Relaxed point defects in Ca2MgAg3 (P21/m)

Each is one defect in a periodic cell, named by the atoms that it adds and removes. Nearby atoms may have rearranged, and its site needn't be the most stable one. Unless it was free, the lattice is the bulk crystal's, which may come from another functional.

One Ca vacancy (Ag24Ca15Mg8), relaxed in r2SCAN:
47
Lattice="-7.2166 0 -8.4185 7.4147 9.007 -0.1407 -14.4332 -18.014 -16.8369" pbc="T T T"
Mg -20.572 -16.888 -24.67
Ca -18.128 -14.644 -23.585
Ca -14.502 -10.023 -22.426
Ag -12.183 -7.881 -22.093
Ag -16.793 -12.4 -21.682
Ag -11.801 -10.224 -20.58
Ag -16.395 -14.645 -20.037
Ca -14.157 -12.459 -19.647
Ca -10.659 -7.881 -18.741
Ag -12.687 -14.668 -17.873
Ag -12.683 -10.197 -17.905
Mg -8.111 -5.674 -17.479
Mg -13.371 -7.881 -16.437
Mg -13.368 -12.433 -16.304
Ag -8.771 -7.881 -15.89
Ag -8.739 -3.393 -15.95
Ca -10.925 -10.13 -15.198
Ca -10.925 -5.632 -15.198
Ca -7.299 -1.117 -14.215
Ca -7.285 -5.739 -14.008
Ag -5.06 -3.353 -13.789
Ag -5.12 1.126 -13.847
Ag -9.576 -3.362 -13.264
Ag -9.739 -7.881 -13.22
Ag -4.584 -5.538 -12.162
Ag -4.66 -1.082 -12.176
Ag -9.246 -10.158 -11.634
Ag -9.246 -5.605 -11.634
Ca -6.94 -3.303 -11.228
Ca -3.301 -3.348 -10.225
Ca -3.294 1.126 -10.212
Ag -5.467 -5.565 -9.487
Ag -5.471 -1.094 -9.455
Mg -0.833 -1.093 -9.168
Mg -0.833 3.345 -9.168
Mg -6.152 -3.329 -7.886
Ag -1.529 1.126 -7.543
Ag -1.522 5.645 -7.531
Ca -3.695 -1.118 -6.748
Ca -0.082 3.368 -5.797
Ag 2.156 5.605 -5.371
Ag -2.329 1.126 -4.836
Ag 2.557 3.333 -3.758
Ag -1.962 -1.117 -3.2
Ca 0.281 1.126 -2.811
Ca 3.915 5.6 -1.807
Mg 6.322 7.926 -0.642
